Relaxed surfaces of PNO (P41)

Miller indices refer to the conventional cell with roughly a = 4.6 Å, c = 6.4 Å. A slab's termination, or an adsorbate's site, needn't be the most stable one. Unless it was free, the lattice is the bulk crystal's, which may come from another functional.

A (100) slab (12 N, 12 O and 12 P atoms), relaxed in r2SCAN:
36
Lattice="4.7383 0 0 0 6.5539 0 0 0 29.0741" pbc="T T F"
O 3.496 1.981 6.778
P 3.859 1.83 8.168
N 0.661 1.353 8.44
O 3.05 0.452 8.848
P 1.553 0.395 9.174
N 3.499 2.981 9.206
N 1.279 5.99 10.319
P 3.304 3.281 10.693
O 1.739 3.55 11.003
P 0.862 4.84 11.284
N 4.097 4.457 11.354
O 3.472 1.923 11.565
O 1.312 5.225 12.756
N 0.627 1.187 13.085
P 3.864 1.629 13.08
O 2.998 0.32 13.391
P 1.456 6.549 13.645
N 3.437 2.85 13.942
N 1.301 6.127 15.132
P 3.282 3.272 15.429
O 1.74 3.597 15.683
N 4.111 4.464 15.989
P 0.874 4.906 15.994
O 3.426 1.948 16.318
O 1.266 5.2 17.509
N 0.641 1.18 17.72
P 3.877 1.563 17.79
O 2.999 0.273 18.071
P 1.434 0.004 18.381
N 3.459 2.713 18.755
P 3.186 3.672 19.9
N 1.239 6.258 19.868
O 1.688 3.729 20.227
N 4.078 4.63 20.634
P 0.879 5.107 20.906
O 1.242 5.258 22.296

A (100) slab (12 N, 12 O and 12 P atoms), relaxed in r2SCAN:
36
Lattice="4.7383 0 0 0 6.5539 0 0 0 26.6356" pbc="T T F"
O 0.86 5.253 6.647
O 2.731 0.394 6.947
N 0.423 1.219 7.44
P 3.675 1.479 7.49
P 1.249 6.358 7.509
N 3.057 2.779 8.015
N 1.534 6.129 9.076
P 3.252 3.357 9.483
N 4.165 4.574 9.756
O 1.786 3.666 9.977
P 0.914 5.013 9.959
O 3.607 2.069 10.355
O 1.099 5.394 11.508
P 3.849 1.735 11.896
O 2.972 0.397 12.03
N 0.611 1.353 12.033
P 1.449 0.102 12.413
N 3.291 2.917 12.731
N 1.447 6.194 13.904
P 3.29 3.379 14.222
O 1.767 3.674 14.605
N 4.128 4.63 14.602
P 0.889 5.012 14.74
O 3.639 2.117 15.128
O 1.131 5.346 16.281
O 2.953 0.389 16.658
P 3.825 1.736 16.676
N 0.573 1.297 16.88
P 1.486 0.08 17.152
N 3.204 2.853 17.559
N 1.681 6.056 18.62
P 3.49 3.081 19.126
P 1.063 4.756 19.145
N 4.315 4.495 19.195
O 2.007 3.671 19.689
O 3.878 1.976 19.989

A (120) slab (20 N, 20 O and 20 P atoms), relaxed in r2SCAN with the first 24 atoms held:
60
Lattice="6.5539 0 0 0 10.5951 0 0 0 24.2383" pbc="T T F"
P 1.675 9.919 10.162
N 4.528 4.169 10.443
P 3.313 5.136 10.383
O 0.351 10.594 10.759
N 6.167 6.974 10.99
O 5.266 1.819 11.061
O 1.989 4.539 11.058
N 2.89 9.978 11.129
O 3.628 6.359 11.36
P 0.036 1.221 11.736
N 1.251 2.189 11.676
P 4.952 7.033 11.957
P 1.675 3.562 12.281
P 3.313 9.374 12.502
N 4.528 8.407 12.562
O 0.351 4.236 12.878
N 6.167 0.617 13.109
N 2.89 3.621 13.248
O 5.266 6.057 13.18
O 1.989 8.777 13.177
O 3.628 0.002 13.479
N 1.251 6.427 13.795
P 0.036 5.459 13.855
P 4.952 0.676 14.076
O 6.137 9.376 6.738
O 2.1 6.847 6.821
N 2.031 2.032 7.348
N 1.157 4.484 7.483
N 4.033 0.045 7.71
P 5.124 9.552 7.758
P 0.962 3.062 7.934
P 1.746 5.935 7.898
P 2.99 1.123 8.212
O 0.249 6.498 8.584
N 6.283 2.606 8.824
O 1.916 0.365 9.043
N 2.836 5.733 9.046
O 5.208 8.591 9.002
O 3.758 2.103 9.186
P 0.022 7.618 9.605
N 1.254 8.566 9.56
P 5.048 2.823 9.815
P 1.771 7.772 14.424
P 3.299 2.977 14.634
N 4.531 2.029 14.678
O 0.481 8.492 15.052
O 1.931 2.004 15.236
N 6.113 4.862 15.193
O 5.193 10.23 15.195
N 3.006 7.989 15.415
O 3.526 4.097 15.654
P 6.267 9.472 16.026
P 5.023 4.66 16.34
P 4.239 7.533 16.305
P 1.848 1.043 16.481
N 0.756 10.55 16.528
N 4.434 6.111 16.755
N 5.308 8.563 16.89
O 5.377 3.748 17.417
O 2.86 1.219 17.5

A (210) slab (20 N, 20 O and 20 P atoms), relaxed in r2SCAN with the first 24 atoms held:
60
Lattice="6.5539 0 0 0 10.5951 0 0 0 24.4364" pbc="T T F"
P 3.313 5.931 10.247
O 0.351 1.03 10.344
P 1.675 0.147 10.525
N 2.89 0.957 11.058
N 4.528 5.398 11.056
O 1.989 6.112 11.129
O 5.266 8.721 11.188
N 6.167 3.281 11.259
N 1.251 9.435 11.261
P 4.952 4.091 11.792
O 3.628 3.208 11.973
P 0.036 8.902 12.071
P 3.313 1.693 12.366
O 0.351 7.387 12.463
P 1.675 6.504 12.644
N 4.528 1.16 13.175
O 1.989 1.874 13.248
N 2.89 7.314 13.177
O 5.266 4.483 13.307
N 1.251 5.197 13.38
N 6.167 9.638 13.378
P 4.952 10.448 13.911
O 3.628 9.565 14.092
P 0.036 4.664 14.19
N 0.104 9.873 5.75
N 0.136 0.204 6.33
O 2.893 3.372 7.355
P 4.387 2.399 7.511
O 3.682 1.003 7.591
O 0.817 5.218 7.661
P 6.364 6.505 7.71
P 3.311 9.993 7.986
P 1.946 4.156 8.36
N 4.632 9.556 8.846
N 2.945 5.173 8.971
O 2.046 10.327 9.039
O 5.098 2.402 9.084
N 1.093 3.086 9.071
N 6.105 7.217 9.09
P 4.976 8.285 9.65
O 3.641 7.437 9.847
P 6.467 2.531 9.918
P 3.19 8.064 14.518
O 0.364 3.158 14.589
P 1.699 2.31 14.787
N 2.828 3.378 15.346
O 5.323 0.268 15.398
N 4.37 7.509 15.365
O 1.821 8.194 15.352
N 6.222 5.422 15.465
N 1.355 1.039 15.591
P 5.223 6.439 16.076
P 0.034 0.602 16.451
P 3.087 4.09 16.726
O 4.094 5.377 16.775
O 0.405 9.592 16.845
P 1.11 8.196 16.926
O 6.17 7.224 17.081
N 3.413 10.392 18.107
N 3.381 0.723 18.687

A (001) slab (16 N, 16 O and 16 P atoms), relaxed in r2SCAN with the first 16 atoms held:
48
Lattice="6.7009 0 0 0 6.7009 0 0 0 26.7478" pbc="T T F"
N 1.947 2.809 11.735
N 5.298 6.16 11.735
P 2.955 1.698 12.159
P 6.305 5.048 12.159
O 2.104 0.385 12.474
O 5.454 3.735 12.474
N 3.891 1.947 13.374
N 0.541 5.298 13.374
P 5.003 2.955 13.798
P 1.653 6.305 13.798
O 6.316 2.104 14.112
O 2.966 5.454 14.112
N 1.403 0.541 15.012
N 4.754 3.891 15.012
P 0.395 1.653 15.436
P 3.746 5.003 15.436
P 2.336 0.444 7.148
N 3.595 1.518 7.478
O 3.043 5.63 7.5
O 6.179 2.011 7.588
P 4.69 2.473 7.837
N 4.717 3.94 8.272
N 1.395 0.514 8.495
P 3.701 5.057 8.795
P 0.408 1.611 8.905
O 1.162 3 9.175
O 4.665 6.251 9.222
N 2.824 4.696 10.026
N 6.098 1.438 10.087
P 5.036 0.378 10.528
P 1.686 3.738 10.502
O 3.716 1.221 10.824
O 0.393 4.613 10.836
O 4.578 6.336 15.735
O 1.306 2.904 15.797
N 2.719 4.827 16.582
N 6.207 1.35 16.672
P 5.027 0.416 17.051
P 1.735 3.738 17.118
O 3.806 1.317 17.424
O 0.299 4.348 17.443
N 5.077 5.961 18.151
O 4.904 3.344 18.28
N 2.213 2.962 18.374
P 5.804 4.582 18.462
P 3.619 2.326 18.705
N 5.957 5.597 19.665
O 3.911 1.732 19.987

A (001) slab (16 N, 16 O and 16 P atoms), relaxed in r2SCAN with the first 20 atoms held:
48
Lattice="4.7383 0 0 0 9.4765 0 0 0 27.648" pbc="T T F"
P 3.29 3.849 11.421
P 3.29 8.588 11.421
O 1.76 3.523 11.735
O 1.76 8.261 11.735
N 4.129 3.363 12.636
N 4.129 8.102 12.636
P 0.889 3.29 13.059
P 0.889 8.028 13.059
O 1.216 1.76 13.374
O 1.216 6.498 13.374
N 1.375 4.129 14.274
N 1.375 8.867 14.274
P 1.448 0.889 14.698
P 1.448 5.627 14.698
O 2.979 1.216 15.012
O 2.979 5.954 15.012
N 0.61 1.375 15.913
N 0.61 6.113 15.913
P 3.849 1.448 16.336
P 3.849 6.186 16.336
O 1.068 5.735 6.751
P 1.369 5.447 8.141
O 2.814 1.504 8.418
N 1.376 3.761 8.366
P 1.439 2.292 8.538
O 2.916 5.852 8.482
N 0.474 1.212 9.1
N 0.576 6.058 9.367
P 3.781 1.466 9.722
P 3.811 6.148 9.751
O 3.61 2.987 10.111
O 3.506 7.703 10.104
N 3.346 0.604 10.918
N 3.336 5.34 11.013
O 3.532 2.964 16.616
O 3.501 7.702 16.745
N 3.314 0.607 17.511
N 3.393 5.312 17.537
P 3.335 3.802 18.009
P 3.344 8.631 18.019
O 1.824 3.473 18.316
O 1.906 8.261 18.588
N 4.219 3.239 19.133
N 4.306 8.357 19.24
P 0.828 9.276 19.154
N 1.172 1.219 19.391
P 0.952 2.904 19.587
O 1.462 3.299 20.884
